Relaxed surfaces of Mg4Cu4NiO9 (Cm)

Miller indices refer to the conventional cell with roughly a = 27.9 Å, b = 4.1 Å, c = 3.1 Å, beta = 96.4°. A slab's termination, or an adsorbate's site, needn't be the most stable one. Unless it was free, the lattice is the bulk crystal's, which may come from another functional.

A (201) slab (32 Cu, 32 Mg, 8 Ni and 72 O atoms), relaxed in r2SCAN with the first 60 atoms held:
144
Lattice="8.1318 0 0 2.034 14.5823 0 0 0 28.1094" pbc="T T F"
Cu 2.035 0.899 11.891
Cu 6.101 0.899 11.891
O 4.069 1.039 12.015
O 8.135 1.039 12.015
O 4.067 7.547 11.951
O 8.133 7.547 11.951
O 2.035 12.143 12.03
O 6.101 12.143 12.03
Mg 2.034 7.527 12.129
Mg 6.1 7.527 12.129
Mg 4.068 12.264 12.176
Mg 8.134 12.264 12.176
Mg 4.069 2.894 13.009
Mg 8.135 2.894 13.009
O 2.034 9.408 13.01
Mg 4.068 9.438 13.006
O 6.1 9.408 13.01
Mg 8.133 9.438 13.006
O 4.067 14.122 13.241
O 8.133 14.122 13.241
O 2.036 2.979 13.267
O 6.101 2.979 13.267
Cu 2.036 14.271 13.403
Cu 6.102 14.271 13.403
Cu 2.035 4.791 13.842
Cu 6.101 4.791 13.842
O 4.07 4.762 14.027
O 8.136 4.762 14.027
Ni 2.035 11.288 14.009
O 4.068 11.309 14.015
Ni 6.101 11.288 14.009
O 8.134 11.309 14.015
O 2.034 6.688 14.096
O 6.1 6.688 14.096
Cu 4.068 6.672 14.306
Cu 8.134 6.672 14.306
Cu 2.035 1.872 14.815
Cu 6.101 1.872 14.815
O 4.07 2.012 14.939
O 8.135 2.012 14.939
O 4.068 8.52 14.875
O 8.134 8.52 14.875
O 2.035 13.116 14.954
O 6.101 13.116 14.954
Mg 2.035 8.5 15.054
Mg 6.101 8.5 15.054
Mg 4.068 13.237 15.1
Mg 8.134 13.237 15.1
Mg 4.069 3.867 15.933
Mg 8.135 3.867 15.933
O 2.035 10.381 15.934
Mg 4.068 10.412 15.93
O 6.101 10.381 15.934
Mg 8.134 10.412 15.93
O 2.034 0.513 16.166
O 6.099 0.513 16.166
O 2.036 3.953 16.192
O 6.102 3.953 16.192
Cu 4.068 0.662 16.328
Cu 8.134 0.662 16.328
O 2.031 1.084 7.297
O 6.097 1.084 7.297
Mg 4.064 1.102 7.353
Mg 8.13 1.102 7.353
Cu 2.029 2.945 7.946
Cu 6.095 2.945 7.946
O 4.065 2.917 8.113
O 8.13 2.917 8.113
O 2.033 4.781 8.354
O 6.099 4.781 8.354
Cu 4.069 4.865 8.418
Cu 8.135 4.865 8.418
Cu 4.063 14.567 8.936
Cu 8.129 14.567 8.936
O 4.064 0.092 9.045
O 8.13 0.092 9.045
O 4.067 6.675 9.022
O 8.133 6.675 9.022
Mg 2.034 6.609 9.28
Mg 6.1 6.609 9.28
Mg 4.066 1.971 10.123
Mg 8.132 1.971 10.123
O 2.034 8.481 10.135
O 6.1 8.481 10.135
Mg 4.067 8.517 10.153
Mg 8.133 8.517 10.153
O 2.034 2.017 10.316
O 6.099 2.017 10.316
O 4.067 13.401 10.411
O 8.132 13.401 10.411
Cu 2.038 13.331 10.485
Cu 6.104 13.331 10.485
Cu 2.034 3.842 10.876
Cu 6.1 3.842 10.876
O 4.068 3.793 11.102
O 8.134 3.793 11.102
Ni 2.035 10.282 11.148
Ni 6.101 10.282 11.148
O 2.033 5.721 11.197
O 6.099 5.721 11.197
O 4.067 10.322 11.161
O 8.133 10.322 11.161
Cu 4.067 5.708 11.381
Cu 8.133 5.708 11.381
Cu 2.033 5.768 16.779
O 4.07 5.821 16.793
Cu 6.099 5.768 16.779
O 8.136 5.821 16.793
Ni 2.036 12.248 16.885
Ni 6.102 12.248 16.885
O 4.069 12.262 16.907
O 8.135 12.262 16.907
O 2.036 7.677 17.099
O 6.102 7.677 17.099
Cu 4.071 7.637 17.275
Cu 8.136 7.637 17.275
Cu 2.032 2.813 17.736
Cu 6.098 2.813 17.736
O 4.069 2.735 17.778
O 8.135 2.735 17.778
O 2.036 14.035 17.845
O 6.102 14.035 17.845
Mg 2.036 9.525 17.859
O 4.069 9.498 17.879
Mg 6.102 9.525 17.859
O 8.135 9.498 17.879
Mg 4.069 14.185 17.943
Mg 8.135 14.185 17.943
O 2.036 11.305 18.832
O 6.102 11.305 18.832
Mg 4.069 11.361 18.765
Mg 8.135 11.361 18.765
O 2.037 1.436 19.122
O 6.103 1.436 19.122
Cu 4.072 1.573 19.264
Cu 8.138 1.573 19.264
Ni 2.037 13.156 19.693
Ni 6.103 13.156 19.693
O 4.07 13.124 19.752
O 8.136 13.124 19.752
Mg 2.037 0.264 20.713
Mg 6.103 0.264 20.713
O 4.07 0.326 20.777
O 8.136 0.326 20.777

A (40-1) slab (32 Cu, 32 Mg, 8 Ni and 72 O atoms), relaxed in r2SCAN with the first 60 atoms held:
144
Lattice="8.1318 0 0 -2.0337 14.5946 0 0 0 28.0898" pbc="T T F"
O 2.034 7.021 11.937
O 6.1 7.021 11.937
Cu 0.001 13.671 11.888
Cu 4.067 13.671 11.888
O 0.001 2.416 12.034
O 4.067 2.416 12.034
O 2.036 13.536 12.019
O 6.102 13.536 12.019
Mg 0.001 7.03 12.127
Mg 4.067 7.03 12.127
Mg 2.034 2.292 12.164
Mg 6.1 2.292 12.164
Ni 2.034 5.148 13.005
Ni 6.1 5.148 13.005
O 0.001 5.161 13.023
O 4.067 5.161 13.023
Mg 2.035 11.675 13.004
Mg 6.101 11.675 13.004
O 2.033 0.44 13.232
O 6.099 0.44 13.232
O 0.002 11.588 13.262
O 4.068 11.588 13.262
Cu 0.002 0.301 13.389
Cu 4.067 0.301 13.389
Cu 0.002 9.772 13.833
Cu 4.068 9.772 13.833
Mg 0.001 3.293 14.014
O 2.034 3.266 13.998
Mg 4.067 3.293 14.014
O 6.1 3.266 13.998
O 2.036 9.81 14.017
O 6.102 9.81 14.017
O 0 7.874 14.095
O 4.066 7.874 14.095
Cu 2.035 7.896 14.314
Cu 6.101 7.896 14.314
Cu 0.002 12.69 14.81
Cu 4.068 12.69 14.81
O 2.034 6.041 14.859
O 6.1 6.041 14.859
O 2.036 12.556 14.941
O 6.102 12.556 14.941
O 0.001 1.435 14.956
O 4.067 1.435 14.956
Mg 0.001 6.05 15.049
Mg 4.067 6.05 15.049
Mg 2.034 1.311 15.086
Mg 6.1 1.311 15.086
O 0.001 4.181 15.945
Ni 2.034 4.168 15.927
O 4.067 4.181 15.945
Ni 6.1 4.168 15.927
Mg 2.036 10.695 15.926
Mg 6.101 10.695 15.926
O 0.002 10.608 16.184
O 4.068 10.608 16.184
O 0 14.054 16.154
O 4.066 14.054 16.154
Cu 2.034 13.915 16.311
Cu 6.1 13.915 16.311
O -0.002 13.492 7.304
O 4.064 13.492 7.304
Mg 2.031 13.474 7.357
Mg 6.097 13.474 7.357
Cu -0.004 11.622 7.952
Cu 4.062 11.622 7.952
O 2.031 11.666 8.12
O 6.097 11.666 8.12
Cu 2.037 9.705 8.431
Cu 6.102 9.705 8.431
O -0.001 9.784 8.362
O 4.065 9.784 8.362
Cu -0.004 14.59 8.936
Cu 4.062 14.59 8.936
O 2.034 7.888 9.052
O 6.1 7.888 9.052
O 2.031 14.489 9.053
O 6.097 14.489 9.053
Mg 0.001 7.947 9.296
Mg 4.067 7.947 9.296
Mg 2.033 12.594 10.119
Mg 6.099 12.594 10.119
O 0.001 6.112 10.175
Ni 2.033 6.107 10.164
O 4.067 6.112 10.175
Ni 6.099 6.107 10.164
O 0 12.559 10.313
O 4.066 12.559 10.313
O 2.033 1.169 10.407
O 6.099 1.169 10.407
Cu 0.005 1.206 10.506
Cu 4.071 1.206 10.506
Cu 0.001 10.73 10.877
Cu 4.067 10.73 10.877
Mg 0.001 4.314 11.139
O 2.034 4.273 11.134
Mg 4.067 4.314 11.139
O 6.1 4.273 11.134
O 2.035 10.79 11.101
O 6.101 10.79 11.101
O -0.001 8.85 11.207
O 4.065 8.85 11.207
Cu 2.034 8.87 11.381
Cu 6.1 8.87 11.381
O 2.036 8.734 16.761
O 6.102 8.734 16.761
Cu 0 8.788 16.763
Cu 4.066 8.788 16.763
Mg 0.002 2.303 16.87
O 2.035 2.299 16.893
Mg 4.068 2.303 16.87
O 6.101 2.299 16.893
O 0.002 6.88 17.094
O 4.068 6.88 17.094
Cu 2.037 6.922 17.269
Cu 6.103 6.922 17.269
Cu -0.002 11.732 17.742
Cu 4.064 11.732 17.742
Mg 0.002 5.021 17.847
Mg 4.068 5.021 17.847
O 2.035 11.805 17.791
O 6.101 11.805 17.791
O 0.002 0.506 17.851
O 4.068 0.506 17.851
O 2.035 5.06 17.854
O 6.101 5.06 17.854
Mg 2.035 0.328 17.951
Mg 6.101 0.328 17.951
Ni 2.035 3.197 18.73
Ni 6.101 3.197 18.73
O 0.002 3.246 18.79
O 4.068 3.246 18.79
O 0.003 13.113 19.127
O 4.069 13.113 19.127
Cu 2.038 12.992 19.263
Cu 6.104 12.992 19.263
Mg 0.003 1.427 19.697
Mg 4.069 1.427 19.697
O 2.036 1.424 19.762
O 6.102 1.424 19.762
Mg 0.003 14.264 20.734
Mg 4.069 14.264 20.734
O 2.036 14.237 20.798
O 6.101 14.237 20.798

A (60-1) slab (32 Cu, 32 Mg, 8 Ni and 72 O atoms), relaxed in r2SCAN with the first 48 atoms held:
144
Lattice="8.1318 0 0 2.0316 15.8467 0 0 0 26.0571" pbc="T T F"
Ni 2.033 4.959 11.34
Ni 6.099 4.959 11.34
O 4.066 4.968 11.359
O 8.132 4.968 11.359
Cu 4.066 13.541 11.814
Cu 8.132 13.541 11.814
O 2.035 13.385 11.917
O 6.101 13.385 11.917
O 2.033 2.926 11.969
Mg 4.066 2.949 11.989
O 6.099 2.926 11.969
Mg 8.132 2.949 11.989
Mg 2.034 11.374 12.542
Mg 6.1 11.374 12.542
O 4.067 0.95 12.572
O 8.133 0.95 12.572
Mg 2.034 0.804 12.677
Mg 6.1 0.804 12.677
O 4.067 11.241 12.779
O 8.133 11.241 12.779
O 4.065 7.437 12.914
O 8.131 7.437 12.914
Cu 4.067 9.351 13.006
Cu 8.133 9.351 13.006
Cu 2.034 7.418 13.133
Cu 6.1 7.418 13.133
O 2.035 9.354 13.194
O 6.101 9.354 13.194
O 2.034 5.494 13.327
O 6.1 5.494 13.327
O 4.065 14.633 13.385
O 8.131 14.633 13.385
Mg 4.067 5.468 13.515
Mg 8.132 5.468 13.515
Cu 2.033 14.468 13.515
Cu 6.099 14.468 13.515
Ni 2.034 3.457 14.031
Ni 6.1 3.457 14.031
O 4.067 3.466 14.05
O 8.133 3.466 14.05
Cu 4.067 12.039 14.505
Cu 8.133 12.039 14.505
O 2.036 11.882 14.608
O 6.102 11.882 14.608
O 2.034 1.423 14.66
Mg 4.067 1.447 14.68
O 6.1 1.423 14.66
Mg 8.133 1.447 14.68
Mg 2.031 14.167 7.299
O 4.064 14.188 7.26
Mg 6.097 14.167 7.299
O 8.13 14.188 7.26
Cu 4.062 12.242 7.571
Cu 8.128 12.242 7.571
Cu 2.037 10.275 7.716
Cu 6.103 10.275 7.716
O 4.065 10.364 7.664
O 8.131 10.364 7.664
O 2.032 12.257 7.744
O 6.097 12.257 7.744
O 2.034 8.378 8.002
O 6.1 8.378 8.002
Mg 4.066 8.389 8.25
Mg 8.132 8.389 8.25
Ni 2.033 6.434 8.769
O 4.066 6.427 8.776
Ni 6.099 6.434 8.769
O 8.132 6.427 8.776
Cu 4.064 15.026 9.044
Cu 8.13 15.026 9.044
O 2.032 14.887 9.134
O 6.098 14.887 9.134
O 2.033 4.431 9.301
O 6.099 4.431 9.301
Mg 4.066 4.448 9.359
Mg 8.132 4.448 9.359
O 4.066 2.46 9.898
O 8.132 2.46 9.898
Mg 2.033 12.847 9.879
Mg 6.099 12.847 9.879
Mg 2.033 2.439 9.962
Mg 6.099 2.439 9.962
O 4.066 12.776 10.059
O 8.132 12.776 10.059
O 4.065 8.942 10.287
O 8.131 8.942 10.287
Cu 4.066 10.858 10.277
Cu 8.132 10.858 10.277
Cu 2.034 8.926 10.466
Cu 6.1 8.926 10.466
O 2.034 10.875 10.505
O 6.1 10.875 10.505
O 2.032 0.362 10.55
O 6.098 0.362 10.55
Cu 4.067 0.326 10.663
Cu 8.133 0.326 10.663
O 2.033 7.001 10.701
O 6.099 7.001 10.701
Mg 4.066 6.963 10.87
Mg 8.132 6.963 10.87
Mg 4.066 15.17 15.334
Mg 8.132 15.17 15.334
O 2.033 15.321 15.254
O 6.099 15.321 15.254
Mg 2.034 9.796 15.387
Mg 6.1 9.796 15.387
O 4.067 9.68 15.64
O 8.133 9.68 15.64
O 4.067 5.87 15.686
O 8.133 5.87 15.686
O 2.034 7.74 15.714
O 6.1 7.74 15.714
Cu 4.065 7.793 15.766
Cu 8.131 7.793 15.766
Cu 2.036 5.872 15.874
Cu 6.102 5.872 15.874
O 4.065 13.219 16.027
O 8.131 13.219 16.027
O 2.034 3.941 16.101
Mg 4.067 3.915 16.09
O 6.1 3.941 16.101
Mg 8.133 3.915 16.09
Cu 2.033 13.015 16.168
Cu 6.099 13.015 16.168
Ni 2.034 1.948 16.644
Ni 6.1 1.948 16.644
O 4.067 1.991 16.701
O 8.133 1.991 16.701
O 2.034 0.001 17.321
Mg 4.067 0.029 17.279
O 6.1 0.001 17.321
Mg 8.133 0.029 17.279
Cu 4.068 10.564 17.334
Cu 8.134 10.564 17.334
O 2.041 10.481 17.387
O 6.107 10.481 17.387
Mg 4.066 13.825 17.965
Mg 8.132 13.825 17.965
O 2.033 13.929 17.977
O 6.099 13.929 17.977
Cu 2.028 11.937 18.585
Cu 6.094 11.937 18.585
O 4.067 11.942 18.699
O 8.132 11.942 18.699

A (801) slab (40 Cu, 40 Mg, 10 Ni and 90 O atoms, net moment 0.3 μB), relaxed in r2SCAN with the first 72 atoms held:
180
Lattice="8.1318 0 0 -2.0302 19.5775 0 0 0 24.9277" pbc="T T F"
O 0.004 18.895 10.769
O 4.07 18.895 10.769
O 0.001 1.455 10.882
Mg 2.034 1.481 10.865
O 4.067 1.455 10.882
Mg 6.1 1.481 10.865
Ni 0.002 3.584 10.933
O 2.035 3.606 10.929
Ni 4.068 3.584 10.933
O 6.1 3.606 10.929
O 2.035 16.908 10.894
O 6.101 16.908 10.894
Mg 2.037 18.957 10.938
Mg 6.102 18.957 10.938
O 0.002 5.642 10.959
O 4.068 5.642 10.959
Mg 2.035 5.816 11.035
Mg 6.101 5.816 11.035
Cu 0.004 16.988 11.088
Cu 4.07 16.988 11.088
O 2.034 7.954 11.155
O 6.1 7.954 11.155
Cu 0.003 8.16 11.233
Cu 4.069 8.16 11.233
Cu 2.037 10.744 11.517
Cu 6.103 10.744 11.517
Cu 2.037 15.099 11.517
Cu 6.103 15.099 11.517
O 0.005 10.925 11.564
O 4.071 10.925 11.564
Mg 0.005 13.029 11.622
Mg 4.07 13.029 11.622
O 0.006 15.155 11.695
O 4.072 15.155 11.695
O 2.037 13.221 11.815
O 6.103 13.221 11.815
O 2.035 1.498 12.947
O 6.1 1.498 12.947
Mg 2.035 3.662 13.043
Mg 6.101 3.662 13.043
Mg 0.001 1.56 13.116
Mg 4.067 1.56 13.116
O 0.002 3.636 13.06
O 4.068 3.636 13.06
Ni 0.002 5.764 13.111
O 2.035 5.786 13.107
Ni 4.068 5.764 13.111
O 6.101 5.786 13.107
O 0.003 7.822 13.137
O 4.069 7.822 13.137
O 2.036 19.089 13.072
O 6.102 19.089 13.072
Mg 2.036 7.996 13.213
Mg 6.101 7.996 13.213
O 2.035 10.134 13.333
O 6.101 10.134 13.333
Cu 0.004 19.168 13.267
Cu 4.07 19.168 13.267
Cu 0.004 10.34 13.411
Cu 4.069 10.34 13.411
Cu 2.037 12.925 13.695
Cu 6.103 12.925 13.695
O 0.005 13.106 13.743
O 4.071 13.106 13.743
Cu 2.038 17.279 13.695
Cu 6.104 17.279 13.695
Mg 0.005 15.21 13.8
Mg 4.071 15.21 13.8
O 0.006 17.336 13.874
O 4.072 17.336 13.874
O 2.038 15.402 13.993
O 6.104 15.402 13.993
O 0.004 6.789 7.152
O 4.072 6.789 7.151
Cu 2.038 6.826 7.305
Cu 6.104 6.825 7.305
Cu 2.037 10.801 7.276
Cu 6.103 10.8 7.277
O 2.036 8.738 7.392
O 6.102 8.738 7.392
Mg 0.004 8.754 7.391
Mg 4.07 8.754 7.391
O 0.004 10.738 7.351
O 4.07 10.738 7.35
Cu 0.001 5.1 8.013
O 2.034 5.106 7.991
Cu 4.067 5.1 8.013
O 6.097 5.106 7.991
O 0.004 16.777 8.55
O 4.07 16.777 8.55
Mg 0.004 18.87 8.727
O 2.037 18.886 8.728
Mg 4.07 18.87 8.727
O 6.103 18.886 8.728
Ni 0.002 1.327 8.828
Ni 4.067 1.327 8.827
O 2.035 1.367 8.785
O 6.1 1.367 8.785
O 0.002 3.377 8.832
Mg 2.034 3.357 8.831
O 4.068 3.377 8.832
Mg 6.101 3.357 8.831
O 2.034 14.791 8.818
O 6.102 14.791 8.818
Cu 0.006 14.876 8.849
Cu 4.072 14.876 8.849
Mg 2.037 16.809 8.797
Mg 6.103 16.809 8.798
Cu 2.036 12.98 9.296
Cu 6.102 12.98 9.296
Cu 2.038 8.614 9.356
Cu 6.104 8.614 9.356
O 0.006 8.817 9.437
O 4.072 8.817 9.437
Mg 0.004 10.949 9.382
Mg 4.07 10.95 9.382
O 0.005 13.034 9.505
O 4.07 13.035 9.505
O 2.037 11.081 9.611
O 6.103 11.081 9.611
O 2.036 3.691 15.193
O 6.1 3.691 15.194
O 0.002 5.837 15.25
Mg 2.035 5.833 15.197
O 4.068 5.837 15.25
Mg 6.101 5.833 15.197
O 0.004 1.679 15.274
O 4.068 1.676 15.274
Ni 0.002 7.923 15.256
Ni 4.068 7.923 15.256
O 2.035 7.963 15.264
O 6.101 7.963 15.264
O 0.003 9.98 15.309
O 4.069 9.98 15.309
Mg 2.035 10.112 15.344
Mg 6.101 10.112 15.344
Mg 0.002 3.706 15.385
Mg 4.068 3.702 15.383
Cu 2.037 1.769 15.474
Cu 6.101 1.768 15.475
O 2.033 12.187 15.462
O 6.099 12.188 15.463
Cu 0.001 12.405 15.526
Cu 4.066 12.405 15.526
O -0.049 19.533 15.949
Cu 2.039 19.458 15.91
Cu 6.104 19.463 15.917
Cu 2.038 15.287 15.959
Cu 6.104 15.288 15.959
O 0.006 15.44 16.019
O 4.078 15.441 16.019
Mg 0.011 17.508 15.954
Mg 4.067 17.508 15.954
O 4.121 19.533 15.951
O 2.039 17.627 16.189
O 6.105 17.635 16.192
Mg 4.068 5.95 17.349
Mg 2.035 8.021 17.339
Mg 6.101 8.021 17.339
O 0.002 3.972 17.435
O 4.068 3.971 17.435
Mg 0.002 5.95 17.35
O 2.035 5.982 17.382
O 6.101 5.982 17.382
O 0.002 8.012 17.404
O 4.067 8.012 17.404
Ni 0.002 10.036 17.365
Ni 4.068 10.036 17.365
O 2.035 10.076 17.428
O 6.101 10.076 17.428
Cu 0.001 14.153 17.449
Cu 4.067 14.153 17.449
Cu 2.035 4.004 17.51
Cu 6.1 4.004 17.51
O 0.002 12.103 17.497
O 4.068 12.103 17.497
Mg 2.035 12.159 17.485
Mg 6.101 12.159 17.485
O 2.034 14.19 17.592
O 6.1 14.191 17.593

A (10 0 -1) slab (40 Cu, 40 Mg, 10 Ni and 90 O atoms, net moment 0.4 μB), relaxed in r2SCAN with the first 72 atoms held:
180
Lattice="8.1318 0 0 2.0305 19.6048 0 0 0 24.9152" pbc="T T F"
O 4.064 0.732 10.76
O 8.13 0.732 10.76
Mg 2.031 0.656 10.934
Mg 6.097 0.656 10.934
O 2.03 2.714 10.897
O 6.096 2.714 10.897
O 2.029 16.057 10.924
O 6.095 16.057 10.924
Ni 2.029 18.185 10.878
O 4.062 18.188 10.899
Ni 6.095 18.185 10.878
O 8.128 18.188 10.899
Mg 2.03 13.822 11.023
Mg 6.096 13.822 11.023
O 4.063 13.991 10.962
O 8.129 13.991 10.962
Mg 4.062 16.074 10.95
Mg 8.128 16.074 10.95
Cu 4.065 2.636 11.102
Cu 8.131 2.636 11.102
Cu 4.063 11.493 11.229
Cu 8.129 11.493 11.229
O 2.029 11.688 11.15
O 6.095 11.688 11.15
Cu 2.032 4.529 11.511
Cu 6.098 4.529 11.511
Cu 2.031 8.885 11.514
Cu 6.097 8.885 11.514
Mg 4.065 6.602 11.62
Mg 8.131 6.602 11.62
O 4.066 8.707 11.571
O 8.132 8.707 11.571
O 4.066 4.481 11.692
O 8.132 4.481 11.692
O 2.032 6.409 11.812
O 6.098 6.409 11.812
O 2.03 18.154 12.935
O 6.096 18.154 12.935
O 2.031 0.531 13.072
O 6.097 0.531 13.072
O 4.063 11.808 13.138
O 8.129 11.808 13.138
O 2.03 13.873 13.1
Mg 4.063 13.89 13.126
O 6.096 13.873 13.1
Mg 8.129 13.89 13.126
Ni 2.03 16.001 13.053
O 4.063 16.005 13.075
Ni 6.096 16.001 13.053
O 8.129 16.005 13.075
Mg 4.063 18.077 13.109
Mg 8.128 18.077 13.109
Mg 2.03 11.639 13.199
Mg 6.096 11.639 13.199
Cu 4.065 0.452 13.278
Cu 8.131 0.452 13.278
O 2.03 9.504 13.326
O 6.096 9.504 13.326
Cu 4.064 9.31 13.405
Cu 8.13 9.31 13.405
Cu 2.033 2.346 13.686
Cu 6.098 2.346 13.686
O 4.066 6.523 13.746
O 8.132 6.523 13.746
Cu 2.032 6.702 13.69
Cu 6.098 6.702 13.69
Mg 4.066 4.418 13.795
Mg 8.132 4.418 13.795
O 4.067 2.297 13.867
O 8.133 2.297 13.867
O 2.033 4.225 13.987
O 6.099 4.225 13.987
O 4.067 12.87 7.173
O 8.133 12.87 7.173
Cu 2.033 8.859 7.29
Cu 6.099 8.859 7.29
Cu 2.034 12.833 7.322
Cu 6.1 12.833 7.322
O 4.065 8.916 7.354
O 8.131 8.916 7.354
O 2.032 10.919 7.399
Mg 4.065 10.902 7.403
O 6.098 10.919 7.399
Mg 8.131 10.902 7.403
O 2.028 14.563 7.97
Cu 4.062 14.572 8.004
O 6.094 14.563 7.97
Cu 8.128 14.572 8.004
O 4.065 2.833 8.567
O 8.131 2.833 8.567
O 2.032 0.753 8.777
Ni 4.065 0.792 8.766
O 6.098 0.753 8.777
Ni 8.13 0.792 8.766
Mg 2.032 2.796 8.803
Mg 6.098 2.796 8.803
O 2.031 4.825 8.825
O 6.097 4.825 8.824
Mg 2.03 16.307 8.84
O 4.063 16.303 8.783
Mg 6.096 16.307 8.84
O 8.129 16.303 8.784
O 2.03 18.324 8.785
Mg 4.062 18.345 8.812
O 6.095 18.324 8.785
Mg 8.128 18.345 8.812
Cu 4.067 4.745 8.864
Cu 8.132 4.745 8.864
Cu 2.031 6.642 9.296
Cu 6.097 6.642 9.296
Mg 4.065 8.686 9.386
Mg 8.131 8.686 9.386
O 4.067 10.815 9.444
O 8.133 10.815 9.444
Cu 2.034 11.03 9.361
Cu 6.099 11.03 9.361
O 4.065 6.6 9.506
O 8.131 6.6 9.506
O 2.032 8.545 9.606
O 6.098 8.545 9.606
Mg 4.063 11.72 15.229
Mg 8.129 11.72 15.229
Ni 2.03 13.825 15.208
O 4.063 13.804 15.222
Ni 6.096 13.826 15.208
O 8.129 13.804 15.222
O 2.03 15.963 15.165
O 6.097 15.962 15.166
Mg 2.03 9.502 15.338
Mg 6.096 9.503 15.338
O 4.063 9.641 15.313
O 8.129 9.641 15.313
O 2.03 11.68 15.253
O 6.096 11.68 15.253
Mg 4.063 15.926 15.337
Mg 8.129 15.931 15.335
O 4.062 17.963 15.264
O 8.13 17.968 15.265
Cu 4.062 7.252 15.522
Cu 8.127 7.252 15.522
O 2.029 7.438 15.464
O 6.094 7.44 15.464
Cu 2.028 17.878 15.475
Cu 6.098 17.878 15.477
O 0.074 0.093 15.922
O 3.997 0.093 15.926
Cu 2.034 0.156 15.902
Cu 6.099 0.165 15.893
Mg 4.073 2.118 15.949
Mg 8.126 2.118 15.948
Cu 2.033 4.338 15.947
O 4.064 4.181 16.019
O 8.14 4.181 16.02
Cu 6.098 4.326 15.953
O 2.033 1.981 16.186
O 6.1 1.997 16.179
Ni 2.03 11.641 17.298
Ni 6.096 11.641 17.298
O 2.03 13.653 17.328
Mg 4.063 13.697 17.315
O 6.096 13.653 17.328
Mg 8.129 13.697 17.314
Cu 4.063 5.482 17.424
Cu 8.127 5.481 17.424
O 2.03 9.57 17.44
Mg 4.063 9.628 17.4
O 6.096 9.571 17.44
Mg 8.129 9.628 17.4
O 4.063 11.661 17.362
O 8.129 11.662 17.362
O 4.063 15.672 17.401
O 8.129 15.672 17.4
Mg 2.03 7.44 17.483
Mg 6.096 7.441 17.483
O 4.063 7.513 17.526
O 8.129 7.513 17.526
Cu 2.03 15.66 17.476
Cu 6.097 15.66 17.476
O 2.029 5.421 17.582
O 6.095 5.423 17.581

A (20-1) slab (32 Cu, 32 Mg, 8 Ni and 72 O atoms), relaxed in r2SCAN with the first 80 atoms held:
144
Lattice="8.1318 0 0 2.0328 13.9242 0 0 0 29.3171" pbc="T T F"
Cu 4.068 11.553 11.432
Cu 8.134 11.553 11.432
Ni 2.034 6.859 11.593
O 4.067 6.875 11.608
Ni 6.1 6.859 11.593
O 8.133 6.875 11.608
O 2.036 11.629 11.604
O 6.102 11.629 11.604
Cu 2.035 0.687 11.776
Cu 6.101 0.687 11.776
O 4.069 0.583 11.931
O 8.135 0.583 11.931
O 4.066 9.753 12.087
O 8.132 9.753 12.087
Cu 2.035 9.82 12.297
Cu 6.101 9.82 12.297
O 2.033 2.302 12.803
O 6.099 2.302 12.803
Cu 4.067 2.2 12.986
Cu 8.133 2.2 12.986
O 2.034 5.227 12.959
O 6.1 5.227 12.959
Mg 4.067 5.256 12.969
Mg 8.133 5.256 12.969
O 2.034 8.12 13.219
O 6.1 8.12 13.219
Mg 2.036 12.895 13.285
Mg 6.101 12.895 13.285
Mg 4.067 8.169 13.403
Mg 8.133 8.169 13.403
O 4.068 12.864 13.555
O 8.134 12.864 13.555
O 4.067 3.638 14.28
O 8.133 3.638 14.28
Mg 2.034 3.544 14.433
Mg 6.1 3.544 14.433
Cu 4.068 11.208 14.495
Cu 8.134 11.208 14.495
Ni 2.034 6.513 14.656
O 4.067 6.529 14.67
Ni 6.1 6.513 14.656
O 8.133 6.529 14.67
O 2.036 11.284 14.667
O 6.102 11.284 14.667
Cu 2.035 0.342 14.839
Cu 6.101 0.342 14.839
O 4.07 0.238 14.994
O 8.136 0.238 14.994
O 4.066 9.407 15.15
O 8.132 9.407 15.15
Cu 2.035 9.475 15.36
Cu 6.101 9.475 15.36
O 2.034 1.957 15.866
O 6.1 1.957 15.866
Cu 4.068 1.854 16.049
Cu 8.134 1.854 16.049
O 2.034 4.881 16.022
Mg 4.068 4.911 16.032
O 6.1 4.881 16.022
Mg 8.133 4.911 16.032
O 2.035 7.775 16.282
O 6.101 7.775 16.282
Mg 2.036 12.549 16.348
Mg 6.102 12.549 16.348
Mg 4.068 7.823 16.465
Mg 8.134 7.823 16.465
O 4.069 12.518 16.618
O 8.135 12.518 16.618
O 4.068 3.292 17.342
O 8.134 3.292 17.342
Mg 2.035 3.198 17.496
Mg 6.101 3.198 17.496
Cu 4.069 10.863 17.558
Cu 8.135 10.863 17.558
Ni 2.035 6.168 17.719
O 4.068 6.184 17.733
Ni 6.101 6.168 17.719
O 8.134 6.184 17.733
O 2.037 10.938 17.729
O 6.103 10.938 17.729
O 4.065 13.476 7.307
O 8.131 13.476 7.307
Mg 2.032 13.47 7.362
Mg 6.098 13.47 7.362
Cu 4.063 11.797 8.343
Cu 8.129 11.797 8.343
O 2.032 11.872 8.503
O 6.098 11.872 8.503
Cu 2.03 0.99 8.654
Cu 6.096 0.99 8.654
O 4.066 0.9 8.788
O 8.132 0.9 8.788
O 4.066 10.083 9.119
O 8.131 10.083 9.119
Cu 2.037 10.026 9.209
Cu 6.103 10.026 9.209
O 2.033 2.485 9.795
O 6.099 2.485 9.795
Cu 4.07 2.521 9.895
Cu 8.136 2.521 9.895
O 2.034 8.376 10.189
O 6.1 8.376 10.189
Mg 2.034 13.214 10.257
Mg 6.1 13.214 10.257
Mg 4.067 8.49 10.405
Mg 8.133 8.49 10.405
O 4.067 13.206 10.468
O 8.133 13.206 10.468
O 4.067 3.862 11.237
O 8.133 3.862 11.237
Mg 2.034 3.758 11.383
Mg 6.1 3.758 11.383
Cu 2.032 0.007 17.906
Cu 6.098 0.007 17.906
O 4.069 0.084 17.928
O 8.135 0.084 17.928
O 4.067 9.075 18.273
O 8.133 9.075 18.273
Cu 2.035 9.199 18.463
Cu 6.1 9.199 18.463
O 2.036 1.614 19.011
O 6.102 1.614 19.011
Mg 4.068 4.539 19.009
Mg 8.134 4.539 19.009
O 2.035 4.536 19.061
O 6.101 4.536 19.061
Cu 4.071 1.496 19.151
Cu 8.137 1.496 19.151
Mg 4.068 7.429 19.389
Mg 8.134 7.429 19.389
O 2.035 7.466 19.391
O 6.101 7.466 19.391
Mg 2.036 2.97 20.481
O 4.069 2.952 20.465
Mg 6.102 2.97 20.481
O 8.134 2.952 20.465
Ni 2.035 5.842 20.647
Ni 6.101 5.842 20.647
O 4.068 5.893 20.666
O 8.134 5.893 20.666
Mg 4.069 4.366 21.916
Mg 8.134 4.366 21.916
O 2.036 4.319 22.013
O 6.102 4.319 22.013
